Relaxed crystal structures

CoMnO2(BO3) (P21/c), relaxed in r2SCAN+U:
{"group": "P2_1/a", "cell": {"a": 8.864, "b": 11.458, "c": 2.873, "beta": 89.82}, "sites": [["Co", "4e", 0.5012, 0.2846, 0.8371], ["Mn", "4e", 0.2461, 0.3948, 0.3409], ["B", "4e", 0.2666, 0.1366, 0.4125], ["O", "4e", 0.1146, 0.1534, 0.3311], ["O", "4e", 0.3601, 0.2372, 0.3466], ["O", "4e", 0.3201, 0.0484, 0.6702], ["O", "4e", 0.1184, 0.3515, 0.8411], ["O", "4e", 0.3802, 0.4197, 0.8393]]}

CoMnO2(BO3) (P21/c), relaxed in r2SCAN+U:
{"group": "P2_1/n", "cell": {"a": 12.066, "b": 4.486, "c": 5.22, "beta": 106.9}, "sites": [["Co", "4e", 0.1482, 0.2593, 0.7793], ["Mn", "4e", 0.151, 0.7396, 0.2875], ["B", "4e", -0.0002, 0.2409, 0.2485], ["O", "4e", 0.0016, 0.5479, 0.2522], ["O", "4e", 0.0898, 0.0883, 0.4222], ["O", "4e", 0.0903, 0.9079, 0.9258], ["O", "4e", 0.2038, 0.4095, 0.1316], ["O", "4e", 0.2035, 0.5945, 0.6296]]}

CoMnO2(BO3) (P-1), relaxed in r2SCAN+U:
{"group": "P-1", "cell": {"a": 6.931, "b": 7.589, "c": 5.431, "alpha": 91.2, "beta": 100.87, "gamma": 105.93}, "sites": [["Co", "2i", 0.332, 0.7063, 0.4584], ["Mn", "2i", 0.3247, 0.7056, 0.9557], ["Co", "2i", 0.1152, 0.3822, 0.6419], ["Mn", "2i", 0.1071, 0.9238, 0.168], ["B", "2i", 0.2919, 0.059, 0.707], ["B", "2i", 0.2915, 0.3387, 0.1883], ["O", "2i", 0.1098, 0.1664, 0.1346], ["O", "2i", 0.1236, 0.683, 0.1751], ["O", "2i", 0.2884, 0.4489, 0.969], ["O", "2i", 0.2897, 0.9458, 0.9278], ["O", "2i", 0.1119, 0.1339, 0.6635], ["O", "2i", 0.1268, 0.6296, 0.6453], ["O", "2i", 0.2921, 0.4437, 0.4149], ["O", "2i", 0.2931, 0.9528, 0.4781], ["O", "2i", 0.4798, 0.272, 0.236], ["O", "2i", 0.4797, 0.2183, 0.7534]]}

CoMnO2(BO3) (C2), relaxed in r2SCAN+U:
{"group": "C2", "cell": {"a": 58.116, "b": 4.465, "c": 5.227, "beta": 96.81}, "sites": [["Co", "4c", 0.0293, 0.25, 0.4696], ["Co", "4c", 0.0293, 0.7498, 0.9698], ["Co", "4c", 0.0879, 0.2512, 0.409], ["Co", "4c", 0.0878, 0.7488, 0.9099], ["Co", "4c", 0.1468, 0.2559, 0.3514], ["Mn", "4c", 0.1475, 0.7424, 0.8519], ["Mn", "4c", 0.188, 0.2516, 0.7054], ["Mn", "4c", 0.188, 0.7569, 0.2117], ["Mn", "4c", 0.2292, 0.2541, 0.0692], ["Mn", "4c", 0.2294, 0.7519, 0.5702], ["B", "2a", 0, 0.2503, 0], ["B", "2b", 0, 0.7494, 0.5], ["B", "4c", 0.0586, 0.2495, 0.9395], ["B", "4c", 0.0586, 0.7508, 0.4398], ["B", "4c", 0.1172, 0.2441, 0.8801], ["B", "4c", 0.1172, 0.7525, 0.3801], ["O", "2a", 0, 0.5578, 0], ["O", "2b", 0, 0.4418, 0.5], ["O", "4c", 0.018, 0.0966, 0.1349], ["O", "4c", 0.018, 0.9031, 0.6349], ["O", "4c", 0.0406, 0.4031, 0.8046], ["O", "4c", 0.0406, 0.5969, 0.3047], ["O", "4c", 0.0586, 0.942, 0.9396], ["O", "4c", 0.0586, 0.0582, 0.4396], ["O", "4c", 0.0765, 0.4034, 0.0746], ["O", "4c", 0.0765, 0.5968, 0.575], ["O", "4c", 0.0991, 0.0945, 0.7443], ["O", "4c", 0.0992, 0.9053, 0.2447], ["O", "4c", 0.1173, 0.5525, 0.8781], ["O", "4c", 0.1171, 0.4455, 0.3765], ["O", "4c", 0.135, 0.0895, 0.0166], ["O", "4c", 0.1351, 0.9065, 0.5183], ["O", "4c", 0.1581, 0.4171, 0.6749], ["O", "4c", 0.1583, 0.5853, 0.1703], ["O", "4c", 0.1763, 0.0794, 0.3904], ["O", "4c", 0.1761, 0.924, 0.8901], ["O", "4c", 0.1998, 0.4314, 0.0223], ["O", "4c", 0.1998, 0.5743, 0.5237], ["O", "4c", 0.2173, 0.0706, 0.7573], ["O", "4c", 0.2174, 0.9343, 0.258], ["O", "4c", 0.2413, 0.4348, 0.383], ["O", "4c", 0.2413, 0.5709, 0.883]]}

CoMnO2(BO3) (P21/c), relaxed in r2SCAN+U:
{"group": "P2_1/c", "cell": {"a": 9.323, "b": 4.596, "c": 6.895, "beta": 114.27}, "sites": [["Co", "4e", 0.3472, 0.7472, 0.7043], ["Mn", "4e", 0.9474, 0.7542, 0.8847], ["B", "4e", 0.6479, 0.7517, 0.5425], ["O", "4e", 0.6505, 0.0522, 0.5443], ["O", "4e", 0.7391, 0.5961, 0.723], ["O", "4e", 0.5572, 0.5988, 0.3625], ["O", "4e", 0.0498, 0.416, 0.8666], ["O", "4e", 0.1412, 0.9169, 0.0525]]}

MnGaO2(BO3) (P21/c), relaxed in r2SCAN+U:
{"group": "P2_1/c", "cell": {"a": 9.51, "b": 4.672, "c": 6.955, "beta": 114.44}, "sites": [["Ga", "4e", 0.3446, 0.7471, 0.702], ["Mn", "4e", 0.9486, 0.7548, 0.8841], ["B", "4e", 0.6511, 0.7533, 0.5427], ["O", "4e", 0.6517, 0.0489, 0.5436], ["O", "4e", 0.7428, 0.6008, 0.7214], ["O", "4e", 0.5593, 0.6028, 0.366], ["O", "4e", 0.0489, 0.4187, 0.8676], ["O", "4e", 0.1364, 0.9184, 0.0525]]}

MnGaO2(BO3) (P21/c), relaxed in r2SCAN+U:
{"group": "P2_1/n", "cell": {"a": 12.221, "b": 4.536, "c": 5.332, "beta": 106.63}, "sites": [["Ga", "4e", 0.1471, 0.26, 0.7688], ["Mn", "4e", 0.1518, 0.7407, 0.2818], ["B", "4e", 0.001, 0.2417, 0.2423], ["O", "4e", 0.0036, 0.5461, 0.2487], ["O", "4e", 0.0877, 0.0864, 0.4136], ["O", "4e", 0.0887, 0.9047, 0.9247], ["O", "4e", 0.2058, 0.4239, 0.1306], ["O", "4e", 0.2025, 0.5947, 0.6146]]}

CoMnO2(BO3) (P-1), relaxed in r2SCAN+U:
{"group": "P-1", "cell": {"a": 6.423, "b": 4.483, "c": 5.221, "alpha": 90.45, "beta": 105.73, "gamma": 110.03}, "sites": [["Co", "2i", 0.2964, 0.4059, 0.7825], ["Mn", "2i", 0.3019, 0.8871, 0.2802], ["B", "2i", 0.0003, 0.241, 0.2511], ["O", "2i", 0.0025, 0.5492, 0.2516], ["O", "2i", 0.1787, 0.1763, 0.4234], ["O", "2i", 0.1812, 0.9982, 0.9246], ["O", "2i", 0.4064, 0.6108, 0.132], ["O", "2i", 0.4095, 0.7946, 0.6276]]}

CoMnO2(BO3) (P21/c), relaxed in r2SCAN+U:
{"group": "P2_1/n", "cell": {"a": 9.617, "b": 4.68, "c": 6.863, "beta": 115.49}, "sites": [["Co", "4e", 0.3023, -0.0083, 0.1159], ["Mn", "4e", 0.306, 0.014, 0.6142], ["B", "4e", 0.002, -0.0059, 0.2497], ["O", "4e", 0.0008, 0.29, 0.2525], ["O", "4e", 0.1102, 0.8428, 0.4223], ["O", "4e", 0.1051, 0.1604, 0.9214], ["O", "4e", 0.3013, 0.165, 0.3658], ["O", "4e", 0.2938, 0.8329, 0.8592]]}

CoMnO2(BO3) (P21/c), relaxed in r2SCAN:
{"group": "P2_1/n", "cell": {"a": 12.015, "b": 4.475, "c": 5.198, "beta": 106.92}, "sites": [["Co", "4e", 0.1487, 0.2584, 0.78], ["Mn", "4e", 0.1512, 0.7391, 0.2889], ["B", "4e", -0.0006, 0.2411, 0.2493], ["O", "4e", 0.001, 0.5487, 0.2521], ["O", "4e", 0.0901, 0.0886, 0.4235], ["O", "4e", 0.0909, 0.9086, 0.926], ["O", "4e", 0.204, 0.4084, 0.1313], ["O", "4e", 0.2033, 0.5921, 0.6308]]}

CoMnO2(BO3) (P21/c), relaxed in r2SCAN+U:
{"group": "P2_1/c", "cell": {"a": 9.306, "b": 9.223, "c": 6.896, "beta": 114.36}, "sites": [["Co", "4e", 0.4888, 0.7476, 0.4952], ["Co", "4e", 0.2039, 0.0069, 0.9157], ["Mn", "4e", 0.1009, 0.7543, 0.6842], ["Mn", "4e", 0.1939, 0.0076, 0.4014], ["B", "4e", 0.7954, 0.7519, 0.3385], ["B", "4e", 0.4983, 0.0011, 0.7471], ["O", "4e", 0.7953, 0.9008, 0.3381], ["O", "4e", 0.8877, 0.678, 0.5193], ["O", "4e", 0.7037, 0.6772, 0.1562], ["O", "4e", 0.5068, 0.1509, 0.7515], ["O", "4e", 0.5861, 0.9208, 0.9244], ["O", "4e", 0.4036, 0.9275, 0.5639], ["O", "4e", 0.2889, 0.8399, 0.8442], ["O", "4e", 0.102, 0.8357, 0.4296], ["O", "4e", 0.1915, 0.5795, 0.6605], ["O", "4e", 0.0103, 0.5818, 0.2421]]}

CoMnO2(BO3) (P21/c), relaxed in r2SCAN+U:
{"group": "P2_1/c", "cell": {"a": 7.135, "b": 4.341, "c": 9.438, "beta": 111.17}, "sites": [["Co", "4e", 0.0936, -0.0019, 0.394], ["Mn", "4e", 0.3006, 0.5199, 0.6765], ["B", "4e", 0.3021, 0.0694, 0.8603], ["O", "4e", 0.1002, 0.7273, 0.0603], ["O", "4e", 0.121, 0.2474, 0.7381], ["O", "4e", 0.2919, 0.1988, 0.9996], ["O", "4e", 0.2894, 0.7441, 0.8483], ["O", "4e", 0.4631, 0.208, 0.8185]]}

MnGaO2(BO3) (P21/c), relaxed in r2SCAN+U:
{"group": "P2_1/c", "cell": {"a": 7.248, "b": 4.41, "c": 9.585, "beta": 110.82}, "sites": [["Ga", "4e", 0.0975, -0.0116, 0.3968], ["Mn", "4e", 0.3062, 0.521, 0.6769], ["B", "4e", 0.3065, 0.0712, 0.8601], ["O", "4e", 0.1102, 0.726, 0.066], ["O", "4e", 0.13, 0.2513, 0.7407], ["O", "4e", 0.2947, 0.1859, 0.9994], ["O", "4e", 0.2915, 0.7511, 0.8447], ["O", "4e", 0.4653, 0.2143, 0.8189]]}

CoMnO2(BO3) (P21/c), relaxed in r2SCAN:
{"group": "P2_1/c", "cell": {"a": 7.11, "b": 4.33, "c": 9.416, "beta": 111.17}, "sites": [["Co", "4e", 0.0926, -0.0013, 0.3936], ["Mn", "4e", 0.3003, 0.5195, 0.6762], ["B", "4e", 0.3012, 0.0684, 0.8599], ["O", "4e", 0.1005, 0.7258, 0.0602], ["O", "4e", 0.1192, 0.2462, 0.7376], ["O", "4e", 0.2904, 0.1992, 0.9992], ["O", "4e", 0.2891, 0.7423, 0.8484], ["O", "4e", 0.4627, 0.2061, 0.818]]}
